Relaxed structures: I4/mcm CuAl2(101) on P63/mmc MgMoN2(10-12)

3 cells of CuAl2(101) on 2 of MgMoN2(10-12), with [010] along [1-210]; the film is strained by +1.2% and −3.0% in the plane and +1.1% along its normal. The learned potential PET-MAD placed the film on the substrate, for up to three pairs of terminations. DFT then relaxed up to 6 Å on each side of the interface, with the rest of the substrate held and the rest of the film rigid, and the same atoms of each slab alone.

The interface (42 Al, 21 Cu, 40 Mg, 40 Mo and 80 N atoms), relaxed in r2SCAN+rVV10:
223
Lattice="-5.8126 0 0 -2.9063 -11.6483 0 0 0 50.4" pbc="T T F"
N -4.361 -2.795 7.292
N -1.455 -2.795 7.292
N -5.813 -11.459 8.27
N -2.907 -11.459 8.27
Mo -4.357 -1.34 8.281
Mo -1.451 -1.34 8.281
Mg -7.265 -9.877 8.442
Mg -4.359 -9.877 8.442
Mg -5.813 -3.945 8.356
Mg -2.907 -3.945 8.356
N -5.811 -8.263 8.634
N -2.905 -8.263 8.634
Mo -7.259 -6.853 9.055
Mo -4.353 -6.853 9.055
N -5.812 -2.043 9.607
N -2.906 -2.043 9.607
N -4.357 -4.866 9.761
N -1.451 -4.866 9.761
Mo -5.811 -0.128 10.5
Mo -2.905 -0.128 10.5
N -7.264 -10.271 10.632
N -4.357 -10.271 10.632
Mg -5.81 -8.755 10.798
Mg -2.904 -8.755 10.798
Mg -4.358 -2.928 10.816
Mg -1.452 -2.928 10.816
N -7.264 -7.147 10.986
N -4.357 -7.147 10.986
Mo -5.811 -5.599 11.159
Mo -2.905 -5.599 11.159
N -4.359 -0.938 11.783
N -1.453 -0.938 11.783
N -5.811 -3.725 12.139
N -2.905 -3.725 12.139
Mo -7.266 -10.708 12.698
Mo -4.36 -10.708 12.698
N -5.813 -9.179 12.888
N -2.906 -9.179 12.888
Mg -7.266 -7.614 13.068
Mg -4.359 -7.614 13.068
Mg -5.813 -1.79 13.068
Mg -2.906 -1.79 13.068
N -5.813 -6.049 13.248
N -2.906 -6.049 13.248
Mo -4.359 -4.521 13.446
Mo -1.453 -4.521 13.446
N -5.813 -11.51 14.005
N -2.906 -11.51 14.005
N -4.359 -2.63 14.401
N -1.453 -2.63 14.401
Mo -5.813 -9.62 14.96
Mo -2.906 -9.62 14.96
N -7.266 -8.091 15.158
N -4.359 -8.091 15.158
Mg -5.813 -6.526 15.338
Mg -2.906 -6.526 15.338
Mg -4.359 -0.702 15.338
Mg -1.453 -0.702 15.338
N -4.359 -4.961 15.518
N -1.453 -4.961 15.518
Mo -5.813 -3.433 15.716
Mo -2.906 -3.433 15.716
N -7.266 -10.422 16.275
N -4.359 -10.422 16.275
N -5.813 -1.542 16.671
N -2.906 -1.542 16.671
Mo -7.266 -8.532 17.229
Mo -4.359 -8.532 17.229
N -5.813 -7.004 17.427
N -2.906 -7.004 17.427
Mg -5.813 -11.263 17.608
Mg -2.906 -11.263 17.608
Mg -4.359 -5.439 17.608
Mg -1.453 -5.439 17.608
N -5.813 -3.873 17.788
N -2.906 -3.873 17.788
Mo -4.359 -2.345 17.986
Mo -1.453 -2.345 17.986
N -5.813 -9.335 18.544
N -2.906 -9.335 18.544
N -4.359 -0.455 18.941
N -1.453 -0.455 18.941
Mo -5.813 -7.444 19.499
Mo -2.906 -7.444 19.499
N -7.266 -5.916 19.697
N -4.359 -5.916 19.697
Mg -7.266 -10.175 19.877
Mg -4.359 -10.175 19.877
Mg -5.813 -4.351 19.877
Mg -2.906 -4.351 19.877
N -4.359 -2.785 20.058
N -1.453 -2.785 20.058
Mo -5.813 -1.257 20.256
Mo -2.906 -1.257 20.256
N -7.266 -8.247 20.814
N -4.359 -8.247 20.814
N -5.813 -11.015 21.21
N -2.906 -11.015 21.21
Mo -7.266 -6.356 21.769
Mo -4.359 -6.356 21.769
N -5.813 -4.828 21.967
N -2.906 -4.828 21.967
Mg -5.813 -9.087 22.147
Mg -2.906 -9.087 22.147
Mg -4.359 -3.263 22.147
Mg -1.453 -3.263 22.147
N -5.813 -1.698 22.327
N -2.906 -1.698 22.327
Mo -4.359 -0.17 22.525
Mo -1.453 -0.17 22.525
N -5.813 -7.159 23.084
N -2.906 -7.159 23.084
N -7.266 -9.928 23.48
N -4.359 -9.928 23.48
Mo -5.813 -5.269 24.039
Mo -2.906 -5.269 24.039
N -4.359 -3.741 24.237
N -1.453 -3.741 24.237
Mg -7.266 -8 24.417
Mg -4.359 -8 24.417
Mg -5.813 -2.175 24.417
Mg -2.906 -2.175 24.417
N -4.359 -0.604 24.597
N -1.454 -0.603 24.596
Mo -5.814 -10.733 24.794
Mo -2.907 -10.732 24.798
N -7.267 -6.07 25.349
N -4.359 -6.07 25.349
N -5.814 -8.849 25.755
N -2.907 -8.846 25.759
Mo -4.361 -4.183 26.301
Mo -1.456 -4.182 26.302
N -5.814 -2.627 26.493
N -2.91 -2.641 26.501
Mg -5.814 -6.905 26.705
Mg -2.906 -6.905 26.706
Mg -4.364 -1.085 26.707
Mg -1.452 -1.086 26.706
N -5.814 -11.172 26.87
N -2.906 -11.171 26.878
Mo -7.265 -9.649 27.068
Mo -4.363 -9.648 27.064
N -5.818 -4.983 27.623
N -2.909 -4.981 27.628
N -7.25 -7.746 28.023
N -4.373 -7.743 28.023
Mo -5.817 -3.13 28.482
Mo -2.919 -3.121 28.505
N -1.474 -1.588 28.824
N -4.343 -1.588 28.852
Mg -4.368 -5.723 29.008
Mg -1.458 -5.735 29.016
Mg -5.813 -0.068 29.021
Mg -2.906 -0.042 28.969
N -4.365 -10.109 29.132
N -7.257 -10.113 29.156
Mo -5.812 -8.565 29.314
Mo -2.904 -8.56 29.271
N -5.831 -6.594 30.241
N -2.907 -6.515 30.36
Al -4.476 -2.247 30.708
Al -1.365 -2.244 30.675
Al -7.443 -10.074 31.135
Al -4.195 -10.122 31.065
Cu -2.892 -4.133 31.237
Al -4.404 -7.085 31.279
Al -7.252 -7.066 31.37
Cu -5.889 -0.458 31.734
Cu -5.733 -8.979 32.346
Al -1.335 -4.535 33.23
Cu -3.229 -2.859 33.306
Al -4.111 -0.394 33.286
Cu -3.397 -10.523 33.529
Cu -6.151 -6.812 33.549
Al -3.882 -7.98 33.592
Al -4.174 -5.144 33.765
Al -1.213 -1.337 33.767
Al -7.182 -9.068 34.194
Al -5.259 -2.872 35.083
Al -5.273 -10.69 35.158
Al -2.35 -6.601 35.226
Cu -6.132 -5.207 35.425
Cu -3.252 -1.393 35.367
Cu -3.34 -9.165 35.567
Al -2.349 -3.7 35.717
Al -8.173 -11.487 35.772
Al -5.317 -7.551 35.873
Al -7.11 -9.129 37.032
Al -4.204 -5.247 37.032
Al -1.298 -1.364 37.032
Cu -6.199 -11.48 37.361
Cu -3.293 -7.597 37.361
Cu -6.199 -3.714 37.361
Al -4.207 -9.946 37.689
Al -7.113 -6.064 37.689
Al -4.207 -2.181 37.689
Al -8.182 -11.489 38.916
Al -5.276 -7.606 38.916
Al -2.37 -3.723 38.916
Cu -6.204 -9.951 39.231
Cu -3.297 -6.068 39.231
Cu -6.204 -2.185 39.231
Al -2.381 -8.424 39.585
Al -5.287 -4.542 39.585
Al -2.381 -0.659 39.585
Al -4.239 -9.987 40.789
Al -7.146 -6.104 40.789
Al -4.239 -2.221 40.789
Cu -6.181 -8.396 41.11
Cu -3.275 -4.514 41.11
Cu -0.369 -0.631 41.11
Al -7.122 -10.703 41.481
Al -4.215 -6.82 41.481
Al -1.309 -2.938 41.481
Al -2.275 -8.354 42.725
Al -5.181 -4.471 42.725
Al -2.275 -0.588 42.725
Cu -3.301 -10.646 43.072
Cu -6.207 -6.763 43.072
Cu -3.301 -2.88 43.072
Al -4.942 -8.87 43.252
Al -2.036 -4.987 43.252
Al -4.942 -1.105 43.252

The strained slab of I4/mcm CuAl2(101) alone (42 Al and 21 Cu atoms), relaxed in r2SCAN+rVV10:
63
Lattice="-5.8126 0 0 -2.9063 -11.6483 0 0 0 25.6" pbc="T T F"
Al -7.655 -9.96 6.827
Al -4.749 -6.077 6.827
Al -1.843 -2.194 6.827
Cu -5.989 -8.189 7.087
Cu -3.083 -4.306 7.087
Cu -0.177 -0.424 7.087
Al -4.969 -10.472 7.419
Al -2.063 -6.589 7.419
Al -4.969 -2.707 7.418
Al -3.991 -8.132 8.65
Al -1.085 -4.249 8.65
Al -3.991 -0.366 8.65
Cu -3.054 -10.456 9.04
Cu -5.96 -6.573 9.04
Cu -3.054 -2.69 9.04
Al -6.918 -8.879 9.319
Al -4.011 -4.997 9.319
Al -1.105 -1.114 9.319
Al -5.065 -10.435 10.552
Al -2.159 -6.552 10.552
Al -5.065 -2.67 10.552
Cu -3.074 -8.899 10.912
Cu -5.98 -5.016 10.913
Cu -3.074 -1.133 10.913
Al -7.969 -11.26 11.233
Al -5.063 -7.377 11.233
Al -2.156 -3.494 11.233
Al -6.885 -8.919 12.471
Al -3.979 -5.037 12.471
Al -1.073 -1.154 12.471
Cu -5.974 -11.27 12.8
Cu -3.068 -7.387 12.8
Cu -5.974 -3.504 12.8
Al -3.982 -9.736 13.128
Al -6.888 -5.853 13.128
Al -3.982 -1.971 13.128
Al -7.957 -11.279 14.355
Al -5.051 -7.396 14.355
Al -2.145 -3.513 14.355
Cu -5.979 -9.741 14.67
Cu -3.072 -5.858 14.67
Cu -5.979 -1.975 14.67
Al -2.156 -8.214 15.024
Al -5.063 -4.331 15.024
Al -2.156 -0.449 15.024
Al -4.014 -9.777 16.228
Al -6.921 -5.894 16.228
Al -4.014 -2.011 16.228
Cu -5.956 -8.186 16.549
Cu -3.05 -4.303 16.549
Cu -0.144 -0.421 16.549
Al -6.897 -10.493 16.92
Al -3.99 -6.61 16.92
Al -1.084 -2.727 16.92
Al -2.05 -8.144 18.164
Al -4.956 -4.261 18.164
Al -2.05 -0.378 18.164
Cu -3.076 -10.436 18.511
Cu -5.982 -6.553 18.511
Cu -3.076 -2.67 18.511
Al -4.717 -8.66 18.691
Al -1.811 -4.777 18.691
Al -4.717 -0.894 18.691
